Relaxed structures: Pnma GaO2H(100) on P-4m2 HgCdTe2(001) [zincblende (100)]

6 cells of GaO2H(100) on 4 of HgCdTe2(001), with [010] along [010]; the film is strained by +3.5% and +2.9% in the plane and −2.2% along its normal. The learned potential PET-MAD placed the film on the substrate, for up to three pairs of terminations. DFT then relaxed up to 6 Å on each side of the interface, with the rest of the substrate held and the rest of the film rigid, and the same atoms of each slab alone.

The interface (16 Cd, 48 Ga, 48 H, 16 Hg, 96 O and 32 Te atoms), relaxed in r2SCAN+rVV10:
256
Lattice="0 9.2178 0 -9.2178 0 0 0 0 57.6" pbc="T T F"
Hg 0.001 0.001 6.798
Hg -4.608 4.61 6.798
Te -4.607 1.976 6.906
Te -0.002 2.632 6.916
Te -9.216 6.585 6.906
Te -4.611 7.241 6.916
Cd -6.909 2.296 8.607
Cd -2.306 2.296 8.609
Cd -6.915 6.905 8.609
Cd -2.3 6.905 8.607
Te -6.902 4.601 10.242
Te -2.317 4.601 10.241
Te -6.925 9.21 10.241
Te -2.294 9.21 10.242
Hg -4.609 0 11.889
Hg 0 0 11.889
Hg -4.609 4.609 11.889
Hg 0 4.609 11.889
Te -4.609 2.304 13.534
Te 0 2.304 13.534
Te -4.609 6.913 13.534
Te 0 6.913 13.534
Cd -6.913 2.304 15.166
Cd -2.304 2.304 15.166
Cd -6.913 6.913 15.166
Cd -2.304 6.913 15.166
Te -6.913 0 16.798
Te -2.304 0 16.798
Te -6.913 4.609 16.798
Te -2.304 4.609 16.798
Hg -4.609 0 18.444
Hg 0 0 18.444
Hg -4.609 4.609 18.444
Hg 0 4.609 18.444
Te -4.609 2.304 20.089
Te 0 2.304 20.089
Te -4.609 6.913 20.089
Te 0 6.913 20.089
Cd -6.913 2.304 21.721
Cd -2.304 2.304 21.721
Cd -6.913 6.913 21.721
Cd -2.304 6.913 21.721
Te -6.913 0 23.353
Te -2.304 0 23.353
Te -6.913 4.609 23.353
Te -2.304 4.609 23.353
Hg -4.609 0 24.999
Hg 0 0 24.999
Hg -4.609 4.609 24.999
Hg 0 4.609 24.999
Te -9.209 2.314 26.632
Te -4.596 2.283 26.633
Te -9.208 6.904 26.633
Te -4.595 6.934 26.634
Cd -6.901 2.288 28.28
Cd -2.293 2.274 28.288
Cd -6.9 6.926 28.282
Cd -2.292 6.942 28.291
Te -6.544 4.606 29.933
Te -2.625 4.607 29.924
Te -7.244 -0.001 29.991
Te -1.948 0.001 30.013
Hg -9.194 4.605 30.028
Hg -4.597 0.001 30.159
O -4.623 1.549 32.604
H -8.307 1.578 32.624
O -0.061 1.583 32.61
H -8.3 7.671 32.626
O -4.626 7.698 32.609
O -0.054 7.665 32.612
H -3.655 1.553 32.734
O -9.18 4.624 32.684
O -4.634 4.625 32.688
H -3.661 4.625 32.703
H -3.658 7.695 32.744
H -8.214 4.624 32.866
Ga -5.478 0.017 33.608
Ga -0.867 0.014 33.562
Ga -5.465 3.088 33.612
Ga -0.863 3.084 33.626
Ga -5.467 6.158 33.614
Ga -0.86 6.165 33.628
O -2.055 1.548 33.987
O -6.649 1.556 33.989
O -6.674 4.621 33.997
O -2.034 4.626 33.997
O -6.646 7.695 33.99
O -2.056 7.698 33.987
O -8.912 0.017 35.059
O -4.306 0.015 35.088
O -8.916 3.085 35.109
O -4.303 3.084 35.103
O -8.91 6.162 35.111
O -4.302 6.165 35.102
Ga -7.8 1.55 35.524
Ga -3.187 1.548 35.532
Ga -7.794 4.622 35.547
Ga -3.189 4.624 35.529
Ga -7.801 7.701 35.523
Ga -3.186 7.7 35.533
H -5.701 0.015 36.128
H -1.086 0.016 36.117
H -5.686 3.088 36.138
H -1.084 3.085 36.139
H -5.694 6.161 36.134
H -1.087 6.162 36.138
O -6.656 0.015 36.391
O -2.038 0.017 36.393
O -6.641 3.088 36.4
O -2.04 3.087 36.397
O -6.648 6.16 36.398
O -2.042 6.159 36.398
O -8.391 1.552 37.461
O -3.782 1.552 37.461
O -8.391 4.624 37.461
O -3.782 4.624 37.461
O -8.391 7.697 37.461
O -3.782 7.697 37.461
H -4.736 1.551 37.752
H -0.127 1.551 37.752
H -4.736 4.624 37.752
H -0.127 4.624 37.752
H -4.736 7.696 37.752
H -0.127 7.696 37.752
Ga -7.236 0.015 38.317
Ga -2.627 0.015 38.317
Ga -7.236 3.088 38.317
Ga -2.627 3.088 38.317
Ga -7.236 6.16 38.317
Ga -2.627 6.16 38.317
O -6.106 1.552 38.784
O -1.497 1.552 38.784
O -6.106 4.624 38.784
O -1.497 4.624 38.784
O -6.106 7.697 38.784
O -1.497 7.697 38.784
O -8.421 0.013 39.847
O -3.813 0.013 39.847
O -8.421 3.086 39.847
O -3.813 3.086 39.847
O -8.421 6.158 39.847
O -3.813 6.158 39.847
Ga -4.934 1.55 40.321
Ga -0.325 1.55 40.321
Ga -4.934 4.622 40.321
Ga -0.325 4.622 40.321
Ga -4.934 7.695 40.321
Ga -0.325 7.695 40.321
H -7.045 0.011 40.872
H -2.436 0.011 40.872
H -7.045 3.084 40.872
H -2.436 3.084 40.872
H -7.045 6.156 40.872
H -2.436 6.156 40.872
O -6.093 0.012 41.168
O -1.484 0.012 41.168
O -6.093 3.085 41.168
O -1.484 3.085 41.168
O -6.093 6.158 41.168
O -1.484 6.158 41.168
O -8.948 1.556 42.244
O -4.339 1.556 42.244
O -8.948 4.629 42.244
O -4.339 4.629 42.244
O -8.948 7.702 42.244
O -4.339 7.702 42.244
H -7.998 1.557 42.547
H -3.39 1.557 42.547
H -7.998 4.63 42.547
H -3.39 4.63 42.547
H -7.998 7.702 42.547
H -3.39 7.702 42.547
Ga -5.492 0.019 43.087
Ga -0.883 0.019 43.087
Ga -5.492 3.091 43.087
Ga -0.883 3.091 43.087
Ga -5.492 6.164 43.087
Ga -0.883 6.164 43.087
O -6.611 1.556 43.552
O -2.002 1.556 43.552
O -6.611 4.628 43.552
O -2.002 4.628 43.552
O -6.611 7.701 43.552
O -2.002 7.701 43.552
O -8.922 0.015 44.615
O -4.313 0.015 44.615
O -8.922 3.087 44.615
O -4.313 3.087 44.615
O -8.922 6.16 44.615
O -4.313 6.16 44.615
Ga -7.792 1.552 45.086
Ga -3.183 1.552 45.086
Ga -7.792 4.624 45.086
Ga -3.183 4.624 45.086
Ga -7.792 7.697 45.086
Ga -3.183 7.697 45.086
H -5.675 0.015 45.656
H -1.067 0.015 45.656
H -5.675 3.087 45.656
H -1.067 3.087 45.656
H -5.675 6.16 45.656
H -1.067 6.16 45.656
O -6.63 0.015 45.946
O -2.021 0.015 45.946
O -6.63 3.087 45.946
O -2.021 3.087 45.946
O -6.63 6.16 45.946
O -2.021 6.16 45.946
O -8.375 1.555 47.009
O -3.766 1.555 47.009
O -8.375 4.628 47.009
O -3.766 4.628 47.009
O -8.375 7.7 47.009
O -3.766 7.7 47.009
H -4.719 1.556 47.283
H -0.11 1.556 47.283
H -4.719 4.628 47.283
H -0.11 4.628 47.283
H -4.719 7.701 47.283
H -0.11 7.701 47.283
Ga -7.221 0.021 47.874
Ga -2.612 0.021 47.874
Ga -7.221 3.094 47.874
Ga -2.612 3.094 47.874
Ga -7.221 6.166 47.874
Ga -2.612 6.166 47.874
O -6.099 1.557 48.301
O -1.49 1.557 48.301
O -6.099 4.63 48.301
O -1.49 4.63 48.301
O -6.099 7.702 48.301
O -1.49 7.702 48.301
O -8.346 0.019 49.423
O -3.737 0.019 49.423
O -8.346 3.091 49.423
O -3.737 3.091 49.423
O -8.346 6.164 49.423
O -3.737 6.164 49.423
Ga -4.935 1.555 49.793
Ga -0.326 1.555 49.793
Ga -4.935 4.627 49.793
Ga -0.326 4.627 49.793
Ga -4.935 7.7 49.793
Ga -0.326 7.7 49.793
H -6.713 0.016 50.702
H -2.104 0.016 50.702
H -6.713 3.088 50.702
H -2.104 3.088 50.702
H -6.713 6.161 50.702
H -2.104 6.161 50.702
O -5.742 0.017 50.788
O -1.133 0.017 50.788
O -5.742 3.089 50.788
O -1.133 3.089 50.788
O -5.742 6.162 50.788
O -1.133 6.162 50.788

The strained slab of Pnma GaO2H(100) alone (48 Ga, 48 H and 96 O atoms), relaxed in r2SCAN+rVV10:
192
Lattice="0 9.2178 0 -9.2178 0 0 0 0 32" pbc="T T F"
O -4.638 1.553 6.92
O -0.035 1.553 6.923
O -4.64 4.622 6.923
O -0.02 4.624 6.923
O -4.644 7.697 6.925
O -0.025 7.696 6.924
H -8.282 1.553 6.984
H -3.667 1.553 6.981
H -8.266 4.625 6.981
H -3.669 4.622 6.984
H -8.271 7.696 6.984
H -3.673 7.697 6.987
Ga -5.449 0.017 7.914
Ga -0.84 0.013 7.914
Ga -5.452 3.087 7.912
Ga -0.843 3.092 7.912
Ga -5.45 6.159 7.914
Ga -0.838 6.159 7.913
O -6.648 1.551 8.293
O -2.034 1.551 8.291
O -6.647 4.624 8.291
O -2.04 4.627 8.293
O -6.644 7.697 8.289
O -2.036 7.695 8.292
O -8.893 0.016 9.399
O -4.285 0.015 9.4
O -8.897 3.09 9.397
O -4.29 3.086 9.397
O -8.89 6.16 9.397
O -4.286 6.159 9.4
Ga -7.779 1.554 9.83
Ga -3.169 1.553 9.829
Ga -7.776 4.622 9.831
Ga -3.172 4.621 9.83
Ga -7.775 7.698 9.829
Ga -3.169 7.696 9.83
H -5.673 0.019 10.438
H -1.066 0.017 10.438
H -5.668 3.087 10.44
H -1.061 3.085 10.439
H -5.673 6.16 10.438
H -1.068 6.156 10.437
O -6.63 0.018 10.699
O -2.023 0.016 10.698
O -6.625 3.087 10.7
O -2.017 3.087 10.7
O -6.63 6.16 10.699
O -2.025 6.157 10.698
O -8.377 1.552 11.759
O -3.768 1.552 11.759
O -8.377 4.624 11.759
O -3.768 4.624 11.759
O -8.377 7.697 11.759
O -3.768 7.697 11.759
H -4.722 1.551 12.05
H -0.113 1.551 12.05
H -4.722 4.624 12.05
H -0.113 4.624 12.05
H -4.722 7.696 12.05
H -0.113 7.696 12.05
Ga -7.222 0.015 12.616
Ga -2.614 0.015 12.616
Ga -7.222 3.088 12.616
Ga -2.614 3.088 12.616
Ga -7.222 6.16 12.616
Ga -2.614 6.16 12.616
O -6.092 1.552 13.083
O -1.483 1.552 13.083
O -6.092 4.624 13.083
O -1.483 4.624 13.083
O -6.092 7.697 13.083
O -1.483 7.697 13.083
O -8.408 0.013 14.145
O -3.799 0.013 14.145
O -8.408 3.086 14.145
O -3.799 3.086 14.145
O -8.408 6.158 14.145
O -3.799 6.158 14.145
Ga -4.92 1.55 14.619
Ga -0.311 1.55 14.619
Ga -4.92 4.622 14.619
Ga -0.311 4.622 14.619
Ga -4.92 7.695 14.619
Ga -0.311 7.695 14.619
H -7.031 0.011 15.171
H -2.422 0.011 15.171
H -7.031 3.084 15.171
H -2.422 3.084 15.171
H -7.031 6.156 15.171
H -2.422 6.156 15.171
O -6.079 0.012 15.466
O -1.47 0.012 15.466
O -6.079 3.085 15.466
O -1.47 3.085 15.466
O -6.079 6.158 15.466
O -1.47 6.158 15.466
O -8.934 1.556 16.542
O -4.325 1.556 16.542
O -8.934 4.629 16.542
O -4.325 4.629 16.542
O -8.934 7.702 16.542
O -4.325 7.702 16.542
H -7.985 1.557 16.845
H -3.376 1.557 16.845
H -7.985 4.63 16.845
H -3.376 4.63 16.845
H -7.985 7.702 16.845
H -3.376 7.702 16.845
Ga -5.479 0.019 17.385
Ga -0.87 0.019 17.385
Ga -5.479 3.091 17.385
Ga -0.87 3.091 17.385
Ga -5.479 6.164 17.385
Ga -0.87 6.164 17.385
O -6.597 1.556 17.85
O -1.988 1.556 17.85
O -6.597 4.628 17.85
O -1.988 4.628 17.85
O -6.597 7.701 17.85
O -1.988 7.701 17.85
O -8.908 0.015 18.913
O -4.299 0.015 18.913
O -8.908 3.087 18.913
O -4.299 3.087 18.913
O -8.908 6.16 18.913
O -4.299 6.16 18.913
Ga -7.778 1.552 19.385
Ga -3.169 1.552 19.385
Ga -7.778 4.624 19.385
Ga -3.169 4.624 19.385
Ga -7.778 7.697 19.385
Ga -3.169 7.697 19.385
H -5.662 0.015 19.954
H -1.053 0.015 19.954
H -5.662 3.087 19.954
H -1.053 3.087 19.954
H -5.662 6.16 19.954
H -1.053 6.16 19.954
O -6.616 0.015 20.245
O -2.007 0.015 20.245
O -6.616 3.087 20.245
O -2.007 3.087 20.245
O -6.616 6.16 20.245
O -2.007 6.16 20.245
O -8.361 1.555 21.308
O -3.752 1.555 21.308
O -8.361 4.628 21.308
O -3.752 4.628 21.308
O -8.361 7.7 21.308
O -3.752 7.7 21.308
H -4.705 1.556 21.581
H -0.097 1.556 21.581
H -4.705 4.628 21.581
H -0.097 4.628 21.581
H -4.705 7.701 21.581
H -0.097 7.701 21.581
Ga -7.207 0.021 22.172
Ga -2.599 0.021 22.172
Ga -7.207 3.094 22.172
Ga -2.599 3.094 22.172
Ga -7.207 6.166 22.172
Ga -2.599 6.166 22.172
O -6.085 1.557 22.599
O -1.476 1.557 22.599
O -6.085 4.63 22.599
O -1.476 4.63 22.599
O -6.085 7.702 22.599
O -1.476 7.702 22.599
O -8.332 0.019 23.721
O -3.724 0.019 23.721
O -8.332 3.091 23.721
O -3.724 3.091 23.721
O -8.332 6.164 23.721
O -3.724 6.164 23.721
Ga -4.921 1.555 24.091
Ga -0.312 1.555 24.091
Ga -4.921 4.627 24.091
Ga -0.312 4.627 24.091
Ga -4.921 7.7 24.091
Ga -0.312 7.7 24.091
H -6.699 0.016 25
H -2.09 0.016 25
H -6.699 3.088 25
H -2.09 3.088 25
H -6.699 6.161 25
H -2.09 6.161 25
O -5.729 0.017 25.086
O -1.12 0.017 25.086
O -5.729 3.089 25.086
O -1.12 3.089 25.086
O -5.729 6.162 25.086
O -1.12 6.162 25.086
